Relaxed structures from a DFT study of atomic Br adsorbed on Ru(0001), with a quarter layer of O in hcp hollows (2×2)

They can include metastable forms and reference structures, such as a clean host or a free molecule. Learned potentials proposed many of the starting structures, and made any amorphous part.

A slab (BrO4Ru64), relaxed in rev-vdW-DF2 with the first 32 atoms held:
69
Lattice="10.8452 0 0 -5.4226 9.3922 0 0 0 24.1272" pbc="T T F"
Ru 0 1.565 5.027
Ru 2.711 1.565 5.027
Ru 5.423 1.565 5.027
Ru 8.134 1.565 5.027
Ru -1.356 3.914 5.027
Ru 1.356 3.914 5.027
Ru 4.066 3.914 5.027
Ru 6.779 3.914 5.027
Ru -2.711 6.262 5.027
Ru 0 6.262 5.027
Ru 2.711 6.262 5.027
Ru 5.423 6.262 5.027
Ru -4.066 8.609 5.027
Ru -1.356 8.609 5.027
Ru 1.356 8.609 5.027
Ru 4.066 8.609 5.027
Ru 1.356 0.783 7.164
Ru 4.066 0.783 7.164
Ru 6.779 0.783 7.164
Ru 9.49 0.783 7.164
Ru 0 3.131 7.164
Ru 2.711 3.131 7.164
Ru 5.423 3.131 7.164
Ru 8.134 3.131 7.164
Ru -1.356 5.479 7.164
Ru 1.356 5.479 7.164
Ru 4.066 5.479 7.164
Ru 6.779 5.479 7.164
Ru -2.711 7.827 7.164
Ru 0 7.827 7.164
Ru 2.711 7.827 7.164
Ru 5.423 7.827 7.164
Ru 2.717 1.543 9.325
Ru 8.139 1.534 9.31
Ru 0.006 1.562 9.281
Ru 5.428 1.564 9.281
Ru -1.326 3.925 9.31
Ru 1.334 3.928 9.312
Ru 4.091 3.923 9.315
Ru 6.751 3.929 9.308
Ru 0.006 6.236 9.313
Ru 5.427 6.236 9.315
Ru -2.707 6.258 9.281
Ru 2.717 6.258 9.261
Ru -4.045 8.616 9.324
Ru -1.376 8.622 9.321
Ru 1.381 8.618 9.314
Ru 4.044 8.621 9.312
Ru 8.132 3.132 11.319
Ru 2.71 3.158 11.329
Ru 0.021 7.815 11.327
Ru 5.399 7.815 11.329
Ru 6.871 0.731 11.415
Ru 9.404 0.736 11.414
Ru 1.398 0.759 11.432
Ru 4.03 0.763 11.433
Ru -0.002 3.228 11.414
Ru 5.424 3.228 11.414
Ru -1.264 5.425 11.415
Ru 1.283 5.437 11.417
Ru 4.148 5.432 11.418
Ru 6.695 5.429 11.414
Ru -2.713 7.869 11.433
Ru 2.711 7.911 11.418
O -0.065 1.603 12.554
O 5.497 1.601 12.552
O -2.705 6.179 12.552
O 2.717 6.259 12.566
Br -2.705 9.389 13.552

A slab (BrO4Ru64), relaxed in vdW-DF2 with the first 32 atoms held:
69
Lattice="11.1785 0 0 -5.5893 9.6809 0 0 0 24.8688" pbc="T T F"
Ru 0 1.613 5.181
Ru 2.795 1.613 5.181
Ru 5.589 1.613 5.181
Ru 8.384 1.613 5.181
Ru -1.398 4.034 5.181
Ru 1.398 4.034 5.181
Ru 4.191 4.034 5.181
Ru 6.987 4.034 5.181
Ru -2.795 6.455 5.181
Ru 0 6.455 5.181
Ru 2.795 6.455 5.181
Ru 5.589 6.455 5.181
Ru -4.191 8.874 5.181
Ru -1.398 8.874 5.181
Ru 1.398 8.874 5.181
Ru 4.191 8.874 5.181
Ru 1.398 0.807 7.384
Ru 4.191 0.807 7.384
Ru 6.987 0.807 7.384
Ru 9.782 0.807 7.384
Ru 0 3.227 7.384
Ru 2.795 3.227 7.384
Ru 5.589 3.227 7.384
Ru 8.384 3.227 7.384
Ru -1.398 5.647 7.384
Ru 1.398 5.647 7.384
Ru 4.191 5.647 7.384
Ru 6.987 5.647 7.384
Ru -2.795 8.068 7.384
Ru 0 8.068 7.384
Ru 2.795 8.068 7.384
Ru 5.589 8.068 7.384
Ru 2.8 6.451 9.537
Ru 0.009 1.609 9.565
Ru 2.801 1.587 9.612
Ru 5.59 1.609 9.565
Ru 8.389 1.577 9.598
Ru -1.363 4.048 9.598
Ru 4.221 4.048 9.604
Ru 1.37 4.052 9.6
Ru 6.955 4.053 9.596
Ru 0.007 6.421 9.603
Ru 5.592 6.422 9.604
Ru -2.791 6.456 9.565
Ru -4.166 8.883 9.612
Ru -1.422 8.889 9.608
Ru 1.429 8.885 9.603
Ru 4.162 8.889 9.6
Ru 8.382 3.228 11.657
Ru 2.793 3.255 11.667
Ru 0.022 8.055 11.665
Ru 5.564 8.055 11.667
Ru 7.094 0.747 11.77
Ru 1.452 0.775 11.781
Ru 4.143 0.781 11.782
Ru 9.681 0.752 11.768
Ru -0.002 3.341 11.768
Ru 5.591 3.341 11.769
Ru -1.292 5.585 11.77
Ru 1.311 5.598 11.774
Ru 4.286 5.593 11.775
Ru 6.888 5.589 11.769
Ru -2.796 8.123 11.782
Ru 2.794 8.167 11.774
O 5.663 1.649 12.891
O -0.063 1.651 12.893
O -2.788 6.373 12.891
O 2.8 6.451 12.91
Br -2.786 9.676 14.042

A slab (BrO4Ru64), relaxed in RPBE with the first 32 atoms held:
69
Lattice="10.939 0 0 -5.4695 9.4735 0 0 0 24.336" pbc="T T F"
Ru 0 1.579 5.07
Ru 2.735 1.579 5.07
Ru 5.47 1.579 5.07
Ru 8.204 1.579 5.07
Ru -1.368 3.947 5.07
Ru 1.368 3.947 5.07
Ru 4.102 3.947 5.07
Ru 6.837 3.947 5.07
Ru -2.735 6.316 5.07
Ru 0 6.316 5.07
Ru 2.735 6.316 5.07
Ru 5.469 6.316 5.07
Ru -4.102 8.684 5.07
Ru -1.368 8.684 5.07
Ru 1.368 8.684 5.07
Ru 4.102 8.684 5.07
Ru 1.368 0.79 7.226
Ru 4.102 0.79 7.226
Ru 6.837 0.79 7.226
Ru 9.572 0.79 7.226
Ru 0 3.158 7.226
Ru 2.735 3.158 7.226
Ru 5.469 3.158 7.226
Ru 8.204 3.158 7.226
Ru -1.368 5.526 7.226
Ru 1.368 5.526 7.226
Ru 4.102 5.526 7.226
Ru 6.837 5.526 7.226
Ru -2.735 7.895 7.226
Ru 0 7.895 7.226
Ru 2.735 7.895 7.226
Ru 5.47 7.895 7.226
Ru 2.74 6.313 9.335
Ru 8.21 1.545 9.391
Ru 0.008 1.575 9.358
Ru 2.74 1.553 9.409
Ru 5.472 1.576 9.358
Ru -1.335 3.96 9.391
Ru 1.343 3.964 9.394
Ru 4.129 3.959 9.397
Ru 6.807 3.965 9.39
Ru -2.731 6.315 9.358
Ru 0.006 6.286 9.396
Ru 5.473 6.287 9.397
Ru -4.077 8.693 9.409
Ru -1.392 8.698 9.406
Ru 1.396 8.694 9.396
Ru 4.076 8.697 9.394
Ru 2.733 3.186 11.419
Ru 8.203 3.159 11.408
Ru 0.021 7.882 11.417
Ru 5.445 7.882 11.419
Ru 6.931 0.738 11.51
Ru 9.483 0.742 11.509
Ru 1.41 0.765 11.535
Ru 4.064 0.77 11.536
Ru -0.003 3.258 11.509
Ru 5.472 3.258 11.51
Ru -1.275 5.471 11.51
Ru 1.293 5.484 11.514
Ru 4.184 5.479 11.515
Ru 6.751 5.475 11.51
Ru -2.736 7.938 11.536
Ru 2.734 7.981 11.514
O -0.071 1.62 12.659
O 5.549 1.618 12.658
O -2.729 6.228 12.657
O 2.74 6.313 12.675
Br -2.729 9.47 13.693
